Relaxed structures from a DFT study of Pt on Si's site at the 30° Shockley partial in Si (Fd-3m)

They can include metastable forms and reference structures, such as a clean host or a free molecule. Learned potentials proposed many of the starting structures, and made any amorphous part.

The defect in the perfect supercell (PtSi575, charge -2), relaxed in r2SCAN:
576
Lattice="20.0042 -18.8602 0 20.0042 18.8602 0 0 0 15.3993" pbc="T T T"
Si 22.219 -15.723 0.001
Si 22.224 -13.365 0.004
Si 17.779 -12.577 0
Si 24.445 -12.576 0.009
Si 17.781 -10.219 0.003
Si 24.448 -10.219 0.013
Si 13.336 -9.431 -0.001
Si 20.004 -9.432 0.006
Si 26.666 -9.429 0.015
Si 13.336 -7.073 0.001
Si 20.002 -7.074 0.007
Si 26.602 -7.074 0.049
Si 15.558 -6.287 0.004
Si 22.223 -6.288 0.012
Si 8.89 -3.926 -0.001
Si 15.558 -3.929 0.005
Si 22.225 -3.93 0.007
Si 28.884 -3.938 0.005
Si 11.112 -3.14 0.002
Si 17.781 -3.145 0.006
Si 24.448 -3.145 0.005
Si 11.113 -0.782 0.004
Si 17.781 -0.787 0.006
Si 24.449 -0.787 0.003
Si 6.665 0.002 0.002
Si 13.335 0.005 0.007
Si 20.004 -0.001 0.005
Si 26.672 -0.001 -0.001
Si 6.667 2.359 0.004
Si 13.336 2.363 0.009
Si 20.004 2.357 0.004
Si 8.888 3.147 0.008
Si 15.561 3.144 0.008
Si 22.227 3.143 0.001
Si 8.891 5.503 0.011
Si 15.561 5.499 0.01
Si 22.227 5.501 0
Si 11.111 6.293 0.017
Si 17.783 6.287 0.004
Si 11.121 8.645 0.019
Si 17.782 8.644 0
Si 28.797 -6.292 0.065
Si 13.367 9.36 0.06
Si 18.886 -15.724 1.921
Si 18.889 -13.366 1.925
Si 25.561 -13.359 1.933
Si 14.446 -12.578 1.921
Si 21.111 -12.577 1.929
Si 14.447 -10.22 1.924
Si 21.114 -10.219 1.933
Si 27.784 -10.213 1.939
Si 10.003 -9.43 1.922
Si 16.669 -9.432 1.928
Si 23.334 -9.431 1.938
Si 10.004 -7.071 1.922
Si 16.668 -7.074 1.93
Si 29.993 -7.072 1.941
Si 12.225 -6.285 1.925
Si 18.891 -6.289 1.933
Si 32.234 -6.343 1.854
Si 32.212 -3.976 1.855
Si 5.554 -3.926 1.92
Si 12.224 -3.927 1.927
Si 18.892 -3.932 1.932
Si 25.555 -3.929 1.934
Si 34.432 -3.172 1.885
Si 7.777 -3.141 1.924
Si 14.446 -3.141 1.93
Si 21.114 -3.146 1.932
Si 27.78 -3.143 1.925
Si 1.103 -0.791 1.917
Si 7.778 -0.783 1.927
Si 14.447 -0.783 1.931
Si 21.115 -0.788 1.93
Si 27.781 -0.787 1.926
Si 34.44 -0.811 1.902
Si 3.327 -0.002 1.922
Si 10.001 0.003 1.93
Si 16.671 -0.001 1.931
Si 23.338 -0.001 1.928
Si 30.008 -0.01 1.903
Si 36.661 -0.016 1.91
Si 30.004 2.349 1.915
Si 36.668 2.344 1.916
Si 3.331 2.355 1.926
Si 10.002 2.36 1.933
Si 16.67 2.356 1.934
Si 23.338 2.357 1.926
Si 5.553 3.144 1.93
Si 12.224 3.146 1.937
Si 18.893 3.143 1.929
Si 25.561 3.143 1.923
Si 32.227 3.135 1.913
Si 12.226 5.502 1.94
Si 18.893 5.5 1.928
Si 25.561 5.501 1.922
Si 32.228 5.493 1.919
Si 7.779 6.29 1.936
Si 21.116 6.287 1.925
Si 27.784 6.288 1.92
Si 21.116 8.645 1.923
Si 27.784 8.645 1.921
Si 10.003 9.431 1.942
Si 16.672 9.425 1.929
Si 23.338 9.431 1.922
Si 16.65 11.784 1.89
Si 23.34 11.789 1.919
Si 18.88 12.564 1.913
Si 25.561 12.577 1.92
Si 18.872 14.922 1.901
Si 21.099 15.711 1.913
Si 23.308 -7.073 1.954
Si 25.516 -6.287 1.965
Si 14.462 6.251 1.957
Si 14.469 8.592 1.97
Si 20 -16.507 3.846
Si 15.556 -13.367 3.846
Si 11.113 -10.218 3.846
Si 13.336 -9.431 3.849
Si 8.895 -6.284 3.846
Si 8.89 -3.926 3.849
Si 28.894 -3.935 3.848
Si 35.548 -3.94 3.819
Si 31.125 -3.171 3.8
Si 4.439 -3.143 3.844
Si 4.442 -0.785 3.847
Si 31.115 -0.807 3.826
Si 37.778 -0.795 3.836
Si 33.337 -0.015 3.829
Si 33.337 2.345 3.838
Si 26.672 2.357 3.849
Si 28.896 3.142 3.84
Si 35.559 3.135 3.841
Si 22.227 5.501 3.849
Si 28.894 5.5 3.844
Si 24.45 6.288 3.846
Si 31.117 6.285 3.843
Si 24.451 8.645 3.845
Si 20.006 9.43 3.849
Si 26.673 9.436 3.843
Si 13.32 11.788 3.826
Si 20.002 11.788 3.837
Si 26.678 11.792 3.841
Si 15.549 12.561 3.825
Si 22.225 12.573 3.842
Si 22.22 14.931 3.838
Si 17.768 15.706 3.832
Si 19.996 18.855 3.842
Si 22.223 -15.718 3.851
Si 22.227 -13.36 3.854
Si 17.778 -12.578 3.85
Si 24.449 -12.572 3.858
Si 17.78 -10.22 3.853
Si 24.451 -10.214 3.862
Si 20.002 -9.433 3.858
Si 26.674 -9.429 3.866
Si 13.335 -7.073 3.85
Si 19.991 -7.075 3.866
Si 26.67 -7.071 3.869
Si 15.556 -6.286 3.854
Si 22.208 -6.288 3.876
Si 28.898 -6.293 3.875
Si 15.556 -3.928 3.855
Si 22.223 -3.93 3.859
Si 11.113 -3.14 3.853
Si 17.78 -3.145 3.856
Si 24.447 -3.144 3.858
Si 11.113 -0.783 3.855
Si 17.78 -0.788 3.856
Si 24.449 -0.786 3.854
Si 6.665 0.003 3.851
Si 13.335 0.003 3.858
Si 20.003 -0.002 3.854
Si 26.673 0 3.85
Si 6.668 2.361 3.854
Si 13.336 2.359 3.862
Si 20.004 2.355 3.853
Si 8.89 3.148 3.858
Si 15.566 3.128 3.87
Si 22.227 3.143 3.85
Si 8.892 5.506 3.862
Si 15.566 5.477 3.876
Si 11.116 6.293 3.866
Si 17.783 6.285 3.855
Si 17.784 8.644 3.851
Si 11.114 8.65 3.869
Si 13.341 9.428 3.863
Si 32.223 -3.936 5.746
Si 18.89 -15.72 5.772
Si 18.893 -13.362 5.775
Si 25.564 -13.354 5.784
Si 14.446 -12.577 5.771
Si 21.116 -12.574 5.78
Si 14.446 -10.219 5.774
Si 21.118 -10.216 5.783
Si 27.79 -10.208 5.794
Si 10.003 -9.429 5.771
Si 16.668 -9.432 5.778
Si 23.341 -9.429 5.789
Si 10.003 -7.071 5.773
Si 16.662 -7.074 5.782
Si 23.343 -7.071 5.791
Si 30.01 -7.064 5.809
Si 12.224 -6.285 5.776
Si 18.882 -6.289 5.787
Si 25.57 -6.288 5.799
Si 32.24 -6.295 5.775
Si 5.556 -3.926 5.769
Si 12.223 -3.927 5.778
Si 18.89 -3.931 5.782
Si 25.564 -3.93 5.781
Si 34.448 -3.154 5.752
Si 7.778 -3.139 5.773
Si 14.445 -3.141 5.781
Si 21.112 -3.144 5.782
Si 27.789 -3.149 5.777
Si 1.108 -0.787 5.768
Si 7.779 -0.781 5.777
Si 14.446 -0.783 5.784
Si 21.113 -0.787 5.78
Si 27.785 -0.79 5.774
Si 34.446 -0.795 5.759
Si 3.331 0.001 5.772
Si 10.002 0.006 5.78
Si 16.673 -0.008 5.786
Si 23.336 0.001 5.777
Si 30.01 -0.01 5.755
Si 36.669 -0.007 5.763
Si 16.675 2.345 5.79
Si 3.334 2.359 5.776
Si 10.003 2.364 5.784
Si 23.337 2.358 5.775
Si 30.005 2.351 5.762
Si 36.672 2.352 5.767
Si 5.557 3.148 5.78
Si 18.894 3.141 5.779
Si 25.56 3.146 5.772
Si 32.228 3.138 5.763
Si 12.226 3.151 5.787
Si 12.226 5.51 5.793
Si 18.895 5.498 5.777
Si 25.56 5.503 5.771
Si 32.227 5.496 5.768
Si 7.783 6.294 5.788
Si 14.451 6.291 5.788
Si 21.118 6.286 5.774
Si 27.78 6.296 5.764
Si 21.12 8.644 5.772
Si 14.444 8.652 5.794
Si 27.783 8.651 5.767
Si 10.01 9.437 5.8
Si 16.67 9.431 5.775
Si 23.342 9.432 5.77
Si 16.664 11.79 5.755
Si 23.353 11.79 5.76
Si 18.892 12.57 5.762
Si 25.57 12.576 5.766
Si 18.887 14.929 5.759
Si 21.11 15.715 5.765
Si 20.005 -16.503 7.697
Si 22.227 -15.714 7.701
Si 15.558 -13.362 7.696
Si 22.232 -13.356 7.705
Si 17.781 -12.575 7.7
Si 24.455 -12.567 7.71
Si 11.113 -10.217 7.696
Si 17.782 -10.217 7.703
Si 24.459 -10.209 7.714
Si 13.335 -9.43 7.699
Si 20.005 -9.431 7.707
Si 26.684 -9.422 7.723
Si 13.333 -7.073 7.702
Si 20.002 -7.073 7.707
Si 26.691 -7.064 7.728
Si 8.892 -6.284 7.698
Si 15.553 -6.287 7.706
Si 22.225 -6.288 7.712
Si 8.89 -3.926 7.699
Si 15.557 -3.929 7.705
Si 22.226 -3.93 7.705
Si 28.899 -3.928 7.707
Si 35.56 -3.931 7.683
Si 4.445 -3.139 7.694
Si 11.112 -3.139 7.703
Si 17.781 -3.147 7.708
Si 24.449 -3.145 7.704
Si 31.125 -3.147 7.68
Si 4.446 -0.781 7.698
Si 11.113 -0.78 7.706
Si 17.782 -0.792 7.709
Si 24.448 -0.786 7.7
Si 31.115 -0.787 7.685
Si 37.783 -0.788 7.69
Si -0.003 -0.001 7.694
Si 6.668 0.007 7.702
Si 13.335 0.008 7.709
Si 20.004 -0.001 7.705
Si 26.671 0 7.697
Si 33.34 -0.004 7.686
Si 6.671 2.365 7.705
Si 13.335 2.368 7.714
Si 20.005 2.357 7.704
Si 26.671 2.359 7.695
Si 33.338 2.353 7.689
Si 15.56 3.147 7.708
Si 22.228 3.144 7.701
Si 35.561 3.14 7.693
Si 8.893 3.155 7.71
Si 28.89 3.158 7.678
Si 8.896 5.513 7.716
Si 15.559 5.505 7.713
Si 22.228 5.501 7.699
Si 28.89 5.511 7.685
Si 11.119 6.304 7.72
Si 17.784 6.287 7.7
Si 24.451 6.289 7.697
Si 31.117 6.286 7.693
Si 17.784 8.643 7.698
Si 24.452 8.646 7.696
Si 11.119 8.664 7.732
Si 13.345 9.444 7.725
Si 20.008 9.431 7.694
Si 26.674 9.433 7.696
Si 13.333 11.803 7.723
Si 20.034 11.789 7.673
Si 26.674 11.791 7.695
Si 15.565 12.57 7.686
Si 22.248 12.575 7.681
Si 22.228 14.933 7.689
Si 17.779 15.714 7.686
Si 28.924 -6.285 7.756
Si 18.892 -15.717 9.622
Si 18.895 -13.359 9.625
Si 25.57 -13.348 9.636
Si 14.447 -12.574 9.621
Si 21.118 -12.571 9.629
Si 14.447 -10.217 9.624
Si 21.121 -10.214 9.632
Si 10.003 -9.43 9.622
Si 16.67 -9.431 9.627
Si 23.344 -9.427 9.639
Si 10.001 -7.071 9.624
Si 16.668 -7.073 9.629
Si 23.342 -7.069 9.636
Si 12.223 -6.285 9.627
Si 18.891 -6.29 9.632
Si 25.566 -6.286 9.649
Si 5.556 -3.925 9.621
Si 12.223 -3.927 9.627
Si 18.893 -3.933 9.632
Si 25.561 -3.928 9.628
Si 32.225 -3.919 9.613
Si 7.779 -3.138 9.624
Si 14.446 -3.141 9.63
Si 21.115 -3.145 9.631
Si 27.782 -3.142 9.631
Si 34.453 -3.145 9.61
Si 1.113 -0.783 9.619
Si 7.78 -0.78 9.627
Si 14.446 -0.783 9.632
Si 21.116 -0.787 9.629
Si 27.781 -0.783 9.62
Si 34.45 -0.788 9.613
Si 3.335 0.006 9.623
Si 10.002 0.01 9.631
Si 16.67 0 9.631
Si 23.339 -0.001 9.627
Si 29.992 0.035 9.591
Si 36.672 -0.001 9.616
Si 3.338 2.363 9.627
Si 10.005 2.369 9.635
Si 16.67 2.358 9.631
Si 23.339 2.357 9.625
Si 29.995 2.38 9.599
Si 36.674 2.356 9.618
Si 18.893 3.144 9.628
Si 25.561 3.144 9.622
Si 32.227 3.143 9.614
Si 5.56 3.153 9.631
Si 12.225 3.164 9.639
Si 18.894 5.502 9.627
Si 25.561 5.502 9.621
Si 32.228 5.499 9.618
Si 7.789 6.305 9.642
Si 14.453 6.304 9.637
Si 21.116 6.288 9.624
Si 27.784 6.288 9.618
Si 21.117 8.646 9.621
Si 27.784 8.646 9.62
Si 16.677 9.432 9.62
Si 23.34 9.432 9.62
Si 16.735 11.787 9.575
Si 23.342 11.79 9.617
Si 18.938 12.574 9.591
Si 25.563 12.577 9.62
Si 18.896 14.932 9.611
Si 21.116 15.72 9.615
Si 27.803 -10.196 9.651
Si 30.027 -9.401 9.666
Si 30.047 -7.041 9.702
Si 32.287 -6.274 9.696
Si 12.227 5.526 9.651
Si 14.445 8.665 9.659
Si 20.005 -16.501 11.547
Si 15.56 -13.36 11.546
Si 11.114 -10.217 11.547
Si 13.336 -9.431 11.549
Si 8.891 -6.284 11.548
Si 8.89 -3.926 11.549
Si 35.57 -3.936 11.531
Si 4.443 -3.139 11.546
Si 31.096 -3.065 11.498
Si 4.446 -0.781 11.548
Si 37.787 -0.785 11.541
Si 31.097 -0.732 11.508
Si -0.002 0.002 11.544
Si 26.672 0 11.549
Si 33.336 0.001 11.537
Si 26.671 2.358 11.546
Si 33.341 2.355 11.539
Si 28.894 3.144 11.541
Si 35.562 3.143 11.543
Si 22.227 5.501 11.549
Si 28.894 5.501 11.544
Si 24.45 6.288 11.547
Si 31.117 6.285 11.544
Si 17.783 8.646 11.549
Si 24.45 8.646 11.546
Si 20.006 9.431 11.546
Si 26.673 9.432 11.545
Si 20.009 11.789 11.54
Si 26.673 11.79 11.546
Si 15.653 12.57 11.485
Si 22.23 12.574 11.543
Si 22.225 14.933 11.543
Si 17.779 15.719 11.534
Si 22.227 -15.712 11.551
Si 22.232 -13.355 11.554
Si 17.782 -12.574 11.55
Si 24.454 -12.565 11.56
Si 17.783 -10.217 11.552
Si 24.462 -10.206 11.564
Si 20.006 -9.431 11.556
Si 26.685 -9.414 11.575
Si 13.335 -7.073 11.551
Si 20.003 -7.074 11.556
Si 26.696 -7.056 11.572
Si 15.557 -6.286 11.553
Si 22.224 -6.287 11.559
Si 28.93 -6.275 11.644
Si 15.558 -3.928 11.554
Si 22.227 -3.93 11.555
Si 28.899 -3.92 11.55
Si 11.112 -3.139 11.552
Si 17.781 -3.144 11.555
Si 24.45 -3.145 11.555
Si 11.113 -0.781 11.554
Si 17.782 -0.787 11.555
Si 24.45 -0.787 11.551
Si 6.669 0.009 11.552
Si 13.335 0.006 11.556
Si 20.005 -0.001 11.554
Si 6.674 2.369 11.556
Si 13.336 2.364 11.559
Si 20.004 2.357 11.553
Si 15.561 3.146 11.556
Si 22.227 3.144 11.55
Si 8.897 3.164 11.559
Si 8.906 5.527 11.568
Si 15.56 5.502 11.557
Si 11.125 6.342 11.577
Si 17.783 6.288 11.551
Si 11.14 8.712 11.606
Si 13.368 9.517 11.587
Si 13.459 11.889 11.635
Si 32.154 -3.992 13.329
Si 34.381 -3.185 13.424
Si 18.888 -15.719 13.472
Si 18.893 -13.361 13.475
Si 25.566 -13.355 13.484
Si 14.446 -12.576 13.472
Si 21.116 -12.573 13.478
Si 14.448 -10.218 13.474
Si 21.119 -10.216 13.481
Si 27.807 -10.197 13.496
Si 10.002 -9.43 13.472
Si 16.67 -9.431 13.477
Si 23.34 -9.428 13.486
Si 30.015 -9.348 13.527
Si 10.002 -7.072 13.473
Si 16.669 -7.073 13.478
Si 23.336 -7.07 13.483
Si 12.225 -6.285 13.476
Si 18.891 -6.288 13.481
Si 25.555 -6.288 13.489
Pt 32.215 -6.3 13.46
Si 5.555 -3.926 13.471
Si 12.224 -3.927 13.477
Si 18.892 -3.93 13.48
Si 25.56 -3.929 13.48
Si 7.778 -3.139 13.474
Si 14.447 -3.141 13.479
Si 21.115 -3.145 13.48
Si 27.782 -3.144 13.477
Si 1.107 -0.789 13.469
Si 7.779 -0.781 13.476
Si 14.447 -0.783 13.48
Si 21.115 -0.787 13.479
Si 27.782 -0.787 13.473
Si 34.442 -0.819 13.455
Si 3.329 0 13.473
Si 10.001 0.007 13.479
Si 16.671 0 13.48
Si 23.338 -0.001 13.477
Si 30.005 0.001 13.463
Si 36.659 -0.009 13.461
Si 36.672 2.349 13.466
Si 3.333 2.358 13.475
Si 10.004 2.365 13.482
Si 16.671 2.357 13.481
Si 23.338 2.357 13.475
Si 30.002 2.355 13.469
Si 5.555 3.148 13.479
Si 18.893 3.144 13.478
Si 25.561 3.144 13.472
Si 32.227 3.138 13.465
Si 12.226 3.155 13.484
Si 12.228 5.513 13.489
Si 18.893 5.501 13.477
Si 25.561 5.502 13.472
Si 32.228 5.496 13.469
Si 7.78 6.303 13.49
Si 14.454 6.292 13.482
Si 21.116 6.288 13.474
Si 27.783 6.288 13.47
Si 14.449 8.645 13.491
Si 21.116 8.646 13.472
Si 27.784 8.646 13.47
Si 16.673 9.43 13.475
Si 23.339 9.431 13.471
Si 16.675 11.788 13.459
Si 23.34 11.789 13.469
Si 18.894 12.566 13.468
Si 25.562 12.576 13.471
Si 18.884 14.925 13.461
Si 21.107 15.714 13.467
Si 30.014 -6.98 13.634
Si 35.513 -3.976 15.346
Si 31.118 -3.189 15.31
Si 13.277 11.66 15.305
Si 19.997 -16.513 15.395
Si 15.557 -13.367 15.396
Si 11.114 -10.218 15.396
Si 8.891 -6.284 15.397
Si 4.44 -3.142 15.395
Si 4.443 -0.785 15.397
Si 31.112 -0.821 15.379
Si 37.769 -0.808 15.383
Si 33.33 -0.02 15.376
Si 33.335 2.34 15.387
Si 26.671 2.357 15.397
Si 28.894 3.144 15.393
Si 35.557 3.134 15.391
Si 28.894 5.501 15.395
Si 24.45 6.288 15.397
Si 31.118 6.285 15.394
Si 24.45 8.646 15.396
Si 20.005 9.43 15.398
Si 26.673 9.432 15.396
Si 20.007 11.788 15.393
Si 26.673 11.79 15.395
Si 15.489 12.517 15.362
Si 22.227 12.573 15.395
Si 22.222 14.931 15.391
Si 17.737 15.689 15.375
Si 19.988 18.847 15.392
